Relaxed structures from a DFT study of an adatom of Bi on free-standing monolayer 2H-MoTe2

They can include metastable forms and reference structures, such as a clean host or a free molecule. Learned potentials proposed many of the starting structures, and made any amorphous part.

A slab (BiMo36Te72, charge +1, net moment 2 μB), relaxed in HSE06:
109
Lattice="21.0747 0 0 -10.5374 18.2512 0 0 0 20" pbc="T T F"
Te -0.016 2.019 6.94
Te 3.513 2.022 6.852
Te 7.016 2.021 6.858
Te 10.522 2.02 6.865
Te 14.027 2.021 6.857
Te 17.53 2.022 6.852
Te -1.783 5.073 6.852
Te 1.751 5.073 6.852
Te 5.255 5.062 6.878
Te 8.767 5.063 6.856
Te 12.276 5.063 6.856
Te 15.788 5.062 6.878
Te -3.533 8.107 6.858
Te -0.016 8.094 6.881
Te 3.502 8.107 6.858
Te 7.012 8.103 6.856
Te 10.522 8.103 6.863
Te 14.031 8.103 6.856
Te -5.285 11.144 6.865
Te -1.772 11.143 6.858
Te 1.741 11.143 6.858
Te 5.254 11.144 6.865
Te 8.766 11.142 6.856
Te 12.277 11.142 6.856
Te -7.039 14.18 6.858
Te -3.53 14.187 6.859
Te -0.016 14.186 6.866
Te 3.498 14.187 6.858
Te 7.008 14.18 6.857
Te 10.522 14.184 6.878
Te -8.791 17.212 6.852
Te -5.292 17.233 6.881
Te -1.773 17.229 6.858
Te 1.741 17.229 6.858
Te 5.261 17.233 6.881
Te 8.76 17.212 6.852
Mo 8.762 3.039 8.649
Mo 12.281 3.039 8.649
Mo 10.522 6.07 8.648
Mo 5.257 9.111 8.649
Mo 8.761 9.119 8.648
Mo 12.282 9.119 8.648
Mo 15.787 9.111 8.65
Mo -3.524 12.161 8.649
Mo -0.016 12.151 8.649
Mo 3.492 12.161 8.649
Mo 7.016 12.158 8.649
Mo 14.027 12.158 8.65
Mo -1.779 15.204 8.649
Mo 1.747 15.204 8.649
Mo -0.016 18.237 8.649
Mo 3.468 0.007 8.659
Mo 7.018 0.001 8.652
Mo 14.025 0.001 8.652
Mo 17.575 0.007 8.658
Mo 5.261 3.017 8.657
Mo 15.782 3.017 8.656
Mo 1.82 3.078 8.66
Mo 19.224 3.079 8.659
Mo -0.016 6.042 8.659
Mo 3.487 6.09 8.657
Mo 7.021 6.081 8.65
Mo 14.022 6.081 8.65
Mo 17.557 6.09 8.657
Mo -1.785 9.119 8.652
Mo 1.754 9.119 8.652
Mo 10.522 12.145 8.65
Mo -5.289 15.188 8.652
Mo 5.258 15.188 8.652
Mo 8.747 15.202 8.656
Mo 12.296 15.202 8.657
Mo 10.522 18.151 8.659
Te -0.016 2.018 10.279
Te 7.024 2.02 10.447
Te 10.522 2.019 10.432
Te 14.019 2.02 10.446
Te 5.262 5.066 10.43
Te 8.77 5.063 10.441
Te 12.273 5.063 10.441
Te 15.781 5.066 10.43
Te -3.536 8.115 10.447
Te -0.016 8.101 10.427
Te 3.505 8.115 10.447
Te 7.014 8.105 10.441
Te 10.522 8.103 10.431
Te 14.029 8.105 10.441
Te -5.285 11.144 10.432
Te -1.772 11.146 10.441
Te 1.741 11.146 10.441
Te 5.254 11.144 10.432
Te 8.765 11.139 10.441
Te 12.278 11.139 10.441
Te -7.034 14.173 10.447
Te -3.527 14.185 10.441
Te -0.016 14.186 10.431
Te 3.495 14.185 10.44
Te 7.003 14.173 10.446
Te 10.522 14.175 10.43
Te -5.286 17.229 10.427
Te -1.77 17.228 10.441
Te 1.739 17.228 10.44
Te 5.254 17.229 10.426
Te 3.525 2.02 10.462
Te 17.518 2.02 10.461
Te -1.787 5.085 10.462
Te 1.756 5.085 10.462
Te -8.784 17.203 10.462
Te 8.752 17.203 10.461
Bi -0.024 2.005 13.148

A slab (BiMo36Te72, net moment 3 μB), relaxed in HSE06:
109
Lattice="21.0747 0 0 -10.5374 18.2512 0 0 0 20" pbc="T T F"
Te -0.002 2.027 6.641
Te 3.514 2.026 6.628
Te 7.026 2.026 6.626
Te 10.538 2.026 6.626
Te 14.05 2.026 6.628
Te 17.565 2.026 6.641
Te -1.756 5.064 6.637
Te 1.755 5.072 6.627
Te 5.268 5.069 6.625
Te 8.782 5.069 6.623
Te 12.295 5.069 6.625
Te 15.808 5.071 6.628
Te -3.511 8.11 6.631
Te -0.001 8.11 6.631
Te 3.512 8.113 6.625
Te 7.025 8.112 6.623
Te 10.539 8.112 6.623
Te 14.052 8.113 6.626
Te -5.267 11.154 6.629
Te -1.756 11.153 6.63
Te 1.756 11.155 6.629
Te 5.268 11.154 6.626
Te 8.782 11.155 6.626
Te 12.296 11.154 6.626
Te -7.026 14.198 6.632
Te -3.513 14.196 6.631
Te 0.001 14.196 6.631
Te 3.514 14.198 6.632
Te 7.024 14.196 6.628
Te 10.54 14.196 6.628
Te -8.786 17.24 6.638
Te -5.271 17.237 6.632
Te -1.756 17.236 6.629
Te 1.759 17.237 6.632
Te 5.274 17.24 6.638
Te 8.781 17.24 6.642
Mo 0 0.001 8.432
Mo 3.512 0.001 8.42
Mo 7.026 0.001 8.416
Mo 10.538 0 8.416
Mo 14.051 0.001 8.421
Mo 17.563 0 8.432
Mo -1.756 3.041 8.432
Mo 1.764 3.046 8.414
Mo 5.271 3.041 8.413
Mo 8.781 3.042 8.412
Mo 12.292 3.041 8.413
Mo 15.8 3.046 8.414
Mo -3.513 6.083 8.42
Mo 0.001 6.083 8.42
Mo 3.513 6.086 8.413
Mo 7.026 6.084 8.41
Mo 10.537 6.084 8.41
Mo 14.05 6.085 8.413
Mo -5.268 9.126 8.416
Mo -1.756 9.126 8.418
Mo 1.757 9.126 8.415
Mo 5.269 9.126 8.412
Mo 8.782 9.125 8.41
Mo 12.294 9.126 8.412
Mo -7.025 12.167 8.416
Mo -3.512 12.168 8.417
Mo 0 12.168 8.417
Mo 3.513 12.167 8.416
Mo 7.024 12.166 8.413
Mo 10.539 12.166 8.413
Mo -8.782 15.209 8.421
Mo -5.268 15.209 8.418
Mo -1.756 15.209 8.417
Mo 1.757 15.21 8.418
Mo 5.271 15.21 8.421
Mo 8.782 15.202 8.415
Te 0.009 2.033 10.212
Te 3.518 2.031 10.204
Te 7.027 2.03 10.201
Te 10.536 2.03 10.201
Te 14.046 2.031 10.204
Te 17.555 2.033 10.213
Te -1.756 5.075 10.212
Te 1.762 5.073 10.204
Te 5.271 5.071 10.198
Te 8.782 5.071 10.198
Te 12.292 5.071 10.199
Te 15.802 5.073 10.204
Te -3.513 8.113 10.205
Te 0.002 8.113 10.204
Te 3.515 8.113 10.201
Te 7.026 8.111 10.198
Te 10.537 8.111 10.198
Te 14.048 8.112 10.201
Te -5.269 11.153 10.203
Te -1.756 11.154 10.205
Te 1.757 11.153 10.203
Te 5.27 11.151 10.201
Te 8.782 11.151 10.199
Te 12.294 11.152 10.201
Te -7.024 14.194 10.205
Te -3.512 14.195 10.205
Te 0 14.195 10.205
Te 3.513 14.194 10.205
Te 7.026 14.19 10.205
Te 10.538 14.19 10.205
Te -8.777 17.235 10.212
Te -5.267 17.238 10.205
Te -1.756 17.238 10.203
Te 1.755 17.238 10.205
Te 5.265 17.235 10.213
Te 8.782 17.228 10.213
Bi 19.324 1.015 13.377

A slab (BiMo36Te72, charge -1, net moment 4 μB), relaxed in HSE06:
109
Lattice="21.0747 0 0 -10.5374 18.2512 0 0 0 20" pbc="T T F"
Te -0.003 2.028 6.643
Te 3.514 2.027 6.63
Te 7.026 2.028 6.627
Te 10.538 2.027 6.627
Te 14.049 2.028 6.63
Te 17.563 2.028 6.643
Te -1.756 5.066 6.636
Te 1.755 5.073 6.63
Te 5.269 5.07 6.627
Te 8.781 5.07 6.626
Te 12.294 5.07 6.628
Te 15.806 5.071 6.63
Te -3.512 8.11 6.632
Te -0.001 8.11 6.631
Te 3.512 8.113 6.628
Te 7.024 8.113 6.626
Te 10.538 8.112 6.626
Te 14.051 8.112 6.628
Te -5.268 11.153 6.629
Te -1.756 11.153 6.63
Te 1.755 11.154 6.629
Te 5.267 11.154 6.627
Te 8.781 11.154 6.627
Te 12.295 11.154 6.627
Te -7.025 14.197 6.632
Te -3.512 14.195 6.63
Te 0.001 14.196 6.63
Te 3.513 14.197 6.631
Te 7.022 14.195 6.63
Te 10.54 14.195 6.63
Te -8.785 17.24 6.636
Te -5.269 17.237 6.632
Te -1.755 17.237 6.629
Te 1.759 17.238 6.632
Te 5.272 17.24 6.636
Te 8.78 17.24 6.643
Mo 0.001 0 8.429
Mo 7.027 0.001 8.413
Mo 10.538 0.001 8.413
Mo 14.052 0.002 8.418
Mo 17.559 0 8.428
Mo -1.758 3.046 8.428
Mo 1.763 3.047 8.413
Mo 5.272 3.043 8.412
Mo 8.782 3.042 8.411
Mo 12.292 3.043 8.413
Mo 15.798 3.047 8.414
Mo -3.513 6.082 8.418
Mo -0.001 6.085 8.418
Mo 3.515 6.086 8.412
Mo 7.025 6.085 8.41
Mo 10.537 6.084 8.41
Mo 14.049 6.086 8.413
Mo -5.269 9.126 8.413
Mo -1.756 9.126 8.415
Mo 1.756 9.127 8.413
Mo 5.268 9.126 8.411
Mo 8.781 9.126 8.41
Mo 12.294 9.125 8.411
Mo -7.024 12.166 8.413
Mo -3.512 12.167 8.414
Mo 0 12.168 8.414
Mo 3.511 12.167 8.413
Mo 7.024 12.165 8.412
Mo 10.538 12.165 8.412
Mo -8.779 15.211 8.417
Mo -5.267 15.209 8.415
Mo -1.755 15.21 8.414
Mo 1.756 15.209 8.415
Mo 5.267 15.211 8.417
Mo 8.78 15.201 8.413
Mo -7.025 18.249 8.417
Te 0.007 2.033 10.205
Te 3.518 2.03 10.198
Te 7.027 2.029 10.197
Te 10.536 2.029 10.197
Te 14.045 2.031 10.2
Te 17.554 2.033 10.205
Te -1.756 5.076 10.208
Te 1.76 5.075 10.199
Te 5.271 5.071 10.196
Te 8.781 5.071 10.195
Te 12.291 5.071 10.196
Te 15.801 5.073 10.2
Te -3.513 8.113 10.199
Te 0.001 8.114 10.2
Te 3.514 8.113 10.196
Te 7.025 8.112 10.195
Te 10.537 8.112 10.195
Te 14.049 8.113 10.197
Te -5.268 11.153 10.198
Te -1.756 11.155 10.198
Te 1.756 11.154 10.198
Te 5.268 11.152 10.196
Te 8.781 11.152 10.195
Te 12.294 11.152 10.197
Te -7.022 14.194 10.198
Te -3.511 14.195 10.198
Te 0 14.195 10.198
Te 3.511 14.194 10.199
Te 7.023 14.19 10.199
Te 10.539 14.19 10.198
Te -8.776 17.235 10.207
Te -5.266 17.237 10.198
Te -1.755 17.238 10.197
Te 1.755 17.238 10.199
Te 5.264 17.235 10.208
Te 8.781 17.229 10.204
Bi 19.334 0.99 13.374

A slab (BiMo36Te72, charge -1), relaxed in HSE06:
109
Lattice="21.0747 0 0 -10.5374 18.2512 0 0 0 20" pbc="T T F"
Te 0.002 2.047 6.888
Te 3.514 2.048 6.887
Te 7.019 2.025 6.93
Te 10.539 2.026 6.921
Te 14.053 2.026 6.922
Te 17.572 2.025 6.93
Te -1.752 5.077 6.92
Te 1.758 5.068 6.94
Te 5.268 5.078 6.92
Te 8.78 5.072 6.921
Te 12.296 5.071 6.929
Te 15.811 5.072 6.922
Te -3.506 8.115 6.934
Te 0.004 8.115 6.929
Te 3.512 8.115 6.929
Te 7.023 8.116 6.934
Te 10.537 8.116 6.922
Te 14.054 8.115 6.922
Te -5.26 11.154 6.92
Te -1.751 11.156 6.929
Te 1.758 11.155 6.94
Te 5.268 11.156 6.929
Te 8.777 11.154 6.92
Te 12.295 11.164 6.93
Te -7.007 14.188 6.888
Te -3.514 14.199 6.94
Te 0.003 14.194 6.929
Te 3.514 14.194 6.929
Te 7.03 14.199 6.94
Te 10.524 14.188 6.888
Te -8.779 17.239 6.94
Te -5.251 17.23 6.887
Te -1.75 17.233 6.92
Te 1.758 17.234 6.934
Te 5.267 17.233 6.92
Te 8.767 17.23 6.888
Mo 3.578 0.038 8.671
Mo 10.534 0.003 8.711
Mo 14.057 0.003 8.712
Mo 21.014 0.038 8.672
Mo 1.758 3.014 8.705
Mo 8.788 3.046 8.706
Mo 12.296 3.037 8.709
Mo 15.804 3.046 8.706
Mo -1.732 3.051 8.701
Mo 5.249 3.051 8.7
Mo -3.509 6.08 8.712
Mo -0.007 6.091 8.715
Mo 3.523 6.091 8.715
Mo 7.025 6.08 8.711
Mo 10.534 6.088 8.709
Mo 14.057 6.088 8.709
Mo -5.271 9.131 8.712
Mo -1.747 9.131 8.718
Mo 1.758 9.123 8.721
Mo 5.263 9.131 8.718
Mo 8.787 9.131 8.712
Mo 12.296 9.122 8.706
Mo -7.006 12.184 8.701
Mo -3.51 12.159 8.715
Mo -0.002 12.171 8.721
Mo 3.518 12.171 8.721
Mo 7.027 12.159 8.715
Mo 10.522 12.184 8.701
Mo 12.296 15.138 8.672
Mo -5.292 15.226 8.705
Mo -1.745 15.216 8.715
Mo 1.758 15.202 8.718
Mo 5.262 15.216 8.715
Mo 8.809 15.226 8.705
Mo -3.515 18.23 8.7
Mo 7.031 18.23 8.701
Te -8.779 17.239 10.406
Te 0.004 2.009 10.508
Te 3.513 2.009 10.508
Te 7.016 2.023 10.477
Te 10.536 2.03 10.497
Te 14.055 2.03 10.497
Te 17.575 2.023 10.478
Te -1.753 5.064 10.501
Te 1.758 5.053 10.486
Te 5.269 5.064 10.5
Te 8.782 5.068 10.497
Te 12.295 5.071 10.49
Te 15.809 5.068 10.497
Te -3.512 8.112 10.495
Te 0.002 8.11 10.508
Te 3.514 8.11 10.508
Te 7.028 8.112 10.495
Te 10.541 8.116 10.497
Te 14.05 8.116 10.497
Te -5.273 11.16 10.501
Te -1.757 11.157 10.508
Te 1.758 11.155 10.503
Te 5.273 11.157 10.508
Te 8.789 11.16 10.501
Te 12.296 11.168 10.478
Te -7.04 14.209 10.508
Te -3.526 14.206 10.486
Te -0.001 14.198 10.508
Te 3.517 14.198 10.508
Te 7.042 14.206 10.486
Te 10.556 14.209 10.508
Te -5.285 17.248 10.507
Te -1.762 17.241 10.5
Te 1.758 17.24 10.495
Te 5.278 17.241 10.501
Te 8.802 17.248 10.508
Bi -8.783 17.235 13.113

A slab (BiMo36Te72, charge +1, net moment 2 μB), relaxed in rev-vdW-DF2:
109
Lattice="21.2289 0 0 -10.6145 18.3848 0 0 0 20" pbc="T T F"
Te 10.617 2.044 6.85
Te 14.15 2.044 6.849
Te -0.011 2.06 6.835
Te 3.549 2.06 6.836
Te 15.919 5.108 6.85
Te -7.067 14.281 6.836
Te 10.605 14.281 6.836
Te -5.287 17.364 6.836
Te 8.825 17.364 6.835
Te 7.079 2.044 6.867
Te 17.687 2.045 6.866
Te -1.775 5.112 6.851
Te 1.769 5.099 6.874
Te 5.313 5.112 6.851
Te 8.848 5.108 6.85
Te 12.383 5.107 6.855
Te -3.539 8.171 6.859
Te 0 8.17 6.855
Te 3.539 8.17 6.855
Te 7.077 8.17 6.859
Te 10.615 8.168 6.85
Te 14.152 8.168 6.85
Te -5.306 11.227 6.851
Te -1.77 11.235 6.855
Te 1.769 11.235 6.862
Te 5.308 11.235 6.855
Te 8.844 11.227 6.851
Te 12.383 11.231 6.867
Te -3.545 14.303 6.874
Te -0.001 14.3 6.855
Te 3.539 14.3 6.855
Te 7.083 14.302 6.874
Te -8.846 17.364 6.92
Te -1.762 17.365 6.851
Te 1.769 17.364 6.859
Te 5.299 17.365 6.851
Mo 3.622 0.048 8.66
Mo 10.612 0.006 8.666
Mo 14.154 0.006 8.666
Mo 21.144 0.048 8.659
Mo 1.769 3.028 8.67
Mo -1.76 3.076 8.668
Mo 5.298 3.076 8.669
Mo 8.856 3.07 8.666
Mo 12.383 3.061 8.664
Mo 15.911 3.07 8.665
Mo -0.013 6.128 8.669
Mo 3.551 6.128 8.669
Mo 7.081 6.123 8.667
Mo 10.612 6.13 8.664
Mo 14.155 6.13 8.664
Mo 17.686 6.123 8.666
Mo -1.767 9.194 8.668
Mo 1.769 9.185 8.668
Mo 5.305 9.194 8.668
Mo 8.852 9.191 8.667
Mo 12.383 9.18 8.666
Mo 15.915 9.191 8.666
Mo -3.545 12.245 8.669
Mo 7.082 12.245 8.669
Mo -7.062 12.258 8.669
Mo -0.006 12.26 8.668
Mo 3.544 12.26 8.668
Mo 10.6 12.258 8.669
Mo 12.383 15.224 8.66
Mo -5.338 15.339 8.671
Mo -1.763 15.331 8.669
Mo 1.769 15.317 8.667
Mo 5.3 15.331 8.668
Mo 8.876 15.339 8.67
Mo -3.533 18.371 8.669
Mo 7.07 18.371 8.668
Te -8.846 17.364 10.291
Te 7.084 2.047 10.468
Te 10.618 2.046 10.48
Te 14.149 2.046 10.479
Te 17.682 2.047 10.467
Te -0.015 2.06 10.495
Te 3.552 2.06 10.496
Te -1.778 5.115 10.484
Te 1.769 5.1 10.465
Te 5.315 5.115 10.484
Te 8.85 5.108 10.48
Te 12.383 5.107 10.472
Te 15.917 5.108 10.48
Te -3.54 8.17 10.474
Te -0.001 8.171 10.481
Te 3.539 8.171 10.481
Te 7.078 8.17 10.474
Te 10.615 8.166 10.48
Te 14.152 8.166 10.48
Te -5.304 11.224 10.484
Te -1.77 11.234 10.481
Te 1.769 11.235 10.473
Te 5.308 11.234 10.481
Te 8.842 11.224 10.484
Te 12.383 11.226 10.468
Te -7.069 14.278 10.496
Te -3.543 14.302 10.465
Te 0 14.3 10.481
Te 3.538 14.3 10.481
Te 7.081 14.302 10.465
Te 10.606 14.278 10.496
Te -5.285 17.367 10.496
Te -1.758 17.366 10.484
Te 1.769 17.365 10.473
Te 5.296 17.366 10.484
Te 8.822 17.367 10.495
Bi -8.842 17.362 13.165

A slab (BiMo36Te72, net moment 3 μB), relaxed in rev-vdW-DF2:
109
Lattice="21.2289 0 0 -10.6145 18.3848 0 0 0 20" pbc="T T F"
Te -0.001 2.043 6.802
Te 3.542 2.041 6.785
Te 7.078 2.041 6.785
Te 10.613 2.041 6.785
Te 14.15 2.041 6.785
Te 17.692 2.043 6.801
Te -1.769 5.101 6.797
Te 1.769 5.111 6.786
Te 5.307 5.106 6.786
Te 8.846 5.106 6.783
Te 12.384 5.106 6.785
Te 15.922 5.111 6.786
Te -3.537 8.168 6.793
Te -0.001 8.168 6.793
Te 3.537 8.173 6.785
Te 7.076 8.171 6.783
Te 10.615 8.171 6.783
Te 14.154 8.173 6.785
Te -5.306 11.235 6.789
Te -1.769 11.234 6.791
Te 1.768 11.235 6.789
Te 5.305 11.235 6.785
Te 8.845 11.236 6.785
Te 12.386 11.235 6.785
Te -7.078 14.302 6.792
Te -3.539 14.299 6.79
Te 0 14.299 6.79
Te 3.54 14.302 6.792
Te 7.073 14.297 6.785
Te 10.618 14.297 6.784
Te -8.85 17.366 6.796
Te -5.31 17.364 6.792
Te -1.769 17.362 6.789
Te 1.772 17.364 6.792
Te 5.312 17.366 6.796
Te 8.846 17.365 6.801
Mo 0 0.001 8.613
Mo 3.536 0.003 8.603
Mo 7.077 0.001 8.598
Mo 10.614 0.001 8.598
Mo 14.155 0.003 8.603
Mo 17.691 0 8.613
Mo -1.769 3.063 8.614
Mo 1.783 3.072 8.592
Mo 5.311 3.063 8.596
Mo 8.846 3.064 8.595
Mo 12.38 3.063 8.595
Mo 15.908 3.072 8.592
Mo 0.001 6.125 8.604
Mo 3.539 6.132 8.596
Mo 7.077 6.129 8.593
Mo 10.614 6.129 8.593
Mo 14.152 6.132 8.595
Mo 17.69 6.125 8.604
Mo -5.308 9.192 8.599
Mo -1.769 9.192 8.602
Mo 1.77 9.192 8.599
Mo 5.307 9.192 8.595
Mo 8.846 9.191 8.592
Mo 12.384 9.192 8.594
Mo -7.077 12.256 8.598
Mo -3.538 12.257 8.6
Mo 0 12.257 8.6
Mo 3.539 12.256 8.598
Mo 7.074 12.254 8.595
Mo 10.617 12.254 8.595
Mo -5.307 15.321 8.601
Mo -1.769 15.32 8.6
Mo 1.769 15.32 8.601
Mo 5.311 15.321 8.602
Mo 8.846 15.305 8.591
Mo 12.38 15.321 8.603
Te 0.006 2.046 10.417
Te 3.545 2.047 10.411
Te 7.079 2.044 10.407
Te 10.613 2.044 10.407
Te 14.146 2.047 10.41
Te 17.685 2.046 10.417
Te -1.769 5.11 10.419
Te 1.776 5.11 10.411
Te 5.31 5.108 10.403
Te 8.846 5.108 10.403
Te 12.381 5.108 10.403
Te 15.915 5.11 10.41
Te -3.54 8.171 10.41
Te 0.002 8.171 10.41
Te 3.541 8.172 10.407
Te 7.078 8.171 10.403
Te 10.614 8.17 10.403
Te 14.15 8.172 10.407
Te -5.308 11.235 10.408
Te -1.769 11.236 10.411
Te 1.77 11.235 10.408
Te 5.308 11.233 10.406
Te 8.845 11.232 10.402
Te 12.383 11.233 10.406
Te -7.077 14.298 10.41
Te -3.538 14.299 10.411
Te 0 14.299 10.41
Te 3.539 14.298 10.409
Te 7.077 14.291 10.409
Te 10.614 14.292 10.41
Te -8.843 17.361 10.419
Te -5.306 17.365 10.41
Te -1.769 17.364 10.408
Te 1.768 17.365 10.409
Te 5.304 17.361 10.418
Te 8.845 17.356 10.416
Bi 19.466 1.017 13.217

A slab (BiMo36Te72, charge -1), relaxed in rev-vdW-DF2:
109
Lattice="21.2289 0 0 -10.6145 18.3848 0 0 0 20" pbc="T T F"
Te 7.068 2.038 6.916
Te 10.614 2.04 6.904
Te 14.153 2.04 6.904
Te 17.699 2.038 6.915
Te -0.002 2.063 6.861
Te 3.539 2.063 6.86
Te -1.768 5.113 6.902
Te 1.769 5.102 6.926
Te 5.305 5.113 6.902
Te 8.842 5.108 6.904
Te 12.384 5.107 6.913
Te 15.925 5.108 6.904
Te -3.534 8.173 6.918
Te 0.002 8.173 6.912
Te 3.535 8.173 6.912
Te 7.072 8.173 6.918
Te 10.612 8.173 6.904
Te 14.155 8.173 6.904
Te -5.301 11.233 6.902
Te -1.766 11.236 6.912
Te 1.768 11.235 6.923
Te 5.303 11.236 6.911
Te 8.838 11.233 6.901
Te 12.383 11.245 6.916
Te -7.06 14.288 6.861
Te -3.543 14.301 6.926
Te 0 14.295 6.912
Te 3.537 14.295 6.911
Te 7.079 14.301 6.925
Te 10.597 14.288 6.861
Te -8.846 17.363 6.936
Te -5.289 17.354 6.86
Te -1.765 17.358 6.902
Te 1.769 17.358 6.918
Te 5.302 17.358 6.901
Te 8.827 17.354 6.86
Mo 3.62 0.047 8.672
Mo 10.608 0.002 8.717
Mo 14.158 0.001 8.717
Mo 21.147 0.046 8.672
Mo 1.769 3.024 8.708
Mo -1.742 3.071 8.705
Mo 5.279 3.071 8.704
Mo 8.851 3.068 8.711
Mo 12.383 3.057 8.715
Mo 15.916 3.067 8.712
Mo -0.012 6.134 8.72
Mo 3.549 6.134 8.72
Mo 7.074 6.122 8.717
Mo 10.608 6.132 8.715
Mo 14.159 6.132 8.715
Mo 17.692 6.122 8.718
Mo -1.761 9.197 8.724
Mo 1.769 9.187 8.727
Mo 5.298 9.197 8.724
Mo 8.85 9.197 8.717
Mo 12.383 9.186 8.712
Mo 15.917 9.197 8.718
Mo -3.539 12.243 8.72
Mo 7.076 12.243 8.719
Mo -7.056 12.277 8.705
Mo -0.005 12.259 8.727
Mo 3.542 12.259 8.726
Mo 10.593 12.277 8.705
Mo 12.383 15.227 8.672
Mo -5.342 15.341 8.708
Mo -1.758 15.327 8.72
Mo 1.769 15.31 8.724
Mo 5.296 15.327 8.719
Mo 8.879 15.34 8.707
Mo -3.546 18.357 8.704
Mo 7.083 18.356 8.704
Te -8.845 17.364 10.394
Te 0.003 2.022 10.54
Te 3.535 2.022 10.54
Te 7.064 2.035 10.503
Te 10.611 2.043 10.526
Te 14.156 2.043 10.526
Te 17.703 2.035 10.503
Te -1.768 5.098 10.53
Te 1.769 5.085 10.51
Te 5.305 5.098 10.53
Te 8.844 5.104 10.526
Te 12.383 5.107 10.519
Te 15.923 5.103 10.526
Te -3.54 8.17 10.523
Te 0 8.167 10.537
Te 3.537 8.167 10.537
Te 7.077 8.17 10.522
Te 10.616 8.174 10.526
Te 14.15 8.174 10.526
Te -5.314 11.241 10.53
Te -1.772 11.237 10.537
Te 1.769 11.235 10.531
Te 5.309 11.237 10.536
Te 8.851 11.24 10.529
Te 12.383 11.25 10.503
Te -7.093 14.312 10.54
Te -3.557 14.31 10.51
Te -0.004 14.3 10.537
Te 3.541 14.3 10.536
Te 7.094 14.309 10.509
Te 10.63 14.312 10.539
Te -5.327 17.371 10.54
Te -1.777 17.366 10.53
Te 1.769 17.364 10.522
Te 5.315 17.366 10.529
Te 8.864 17.37 10.539
Bi -8.828 17.376 13.14
